Relaxed point defects in CoSr2O4 (I4/mmm)

Each is one defect in a periodic cell, named by the atoms that it adds and removes. Nearby atoms may have rearranged, and its site needn't be the most stable one. Unless it was free, the lattice is the bulk crystal's, which may come from another functional.

One O vacancy (Co9O35Sr18, net moment 29 μB), relaxed in r2SCAN+U:
62
Lattice="-5.8266 -5.8266 -6.0974 -5.8266 5.8266 -6.0974 5.8266 5.8266 -6.0974" pbc="T T T"
O -3.883 3.897 -14.122
O -3.864 7.769 -14.084
Sr -9.601 1.942 -13.957
Sr -2.052 1.942 -13.957
Sr -5.827 1.942 -13.902
Sr -1.962 5.825 -13.887
Co -7.758 0.002 -12.195
Co -3.895 0.002 -12.195
O -9.741 0.091 -12.195
O -1.912 0.091 -12.195
O -7.725 1.942 -12.195
O -3.928 1.942 -12.195
O -1.912 3.793 -12.195
Co -7.758 3.883 -12.195
O -5.827 3.923 -12.195
Co -3.895 3.883 -12.195
O -3.869 5.824 -12.195
Co -3.875 7.769 -12.195
O -1.937 7.769 -12.195
Sr -5.827 1.942 -10.488
Sr -1.962 5.825 -10.503
O 0 0.273 -10.374
Sr -9.601 1.942 -10.433
Sr -2.052 1.942 -10.433
O 0 3.611 -10.374
O -7.77 -0.013 -10.268
O -3.883 -0.013 -10.268
O -3.883 3.897 -10.268
O -3.864 7.769 -10.306
O 0 7.769 -10.288
O -1.943 -1.929 -8.024
O -5.827 1.942 -8.004
O -1.962 1.942 -7.986
O -1.943 5.814 -8.024
O 1.943 5.814 -8.024
O -5.827 -2.215 -7.918
Sr -3.865 -0.002 -7.789
Sr 0 0.018 -7.805
Sr -3.865 3.886 -7.789
Sr 0 3.866 -7.805
Sr 3.865 3.886 -7.789
O -3.915 -2.033 -6.097
Co -5.827 -1.908 -6.097
O -5.827 -0.018 -6.097
O -1.957 -0.003 -6.097
Co -5.827 1.942 -6.097
O -3.889 1.942 -6.097
Co -1.951 1.942 -6.097
O 0 1.942 -6.097
O -5.827 3.903 -6.097
O -1.957 3.887 -6.097
O 1.957 3.887 -6.097
Co -5.827 5.793 -6.097
O 0 5.788 -6.097
Sr -3.865 -0.002 -4.405
Sr 0 0.018 -4.39
Sr -3.865 3.886 -4.405
Sr 0 3.866 -4.39
Sr 3.865 3.886 -4.405
O -1.943 -1.929 -4.171
O -1.962 1.942 -4.209
O 0 0.273 -1.821
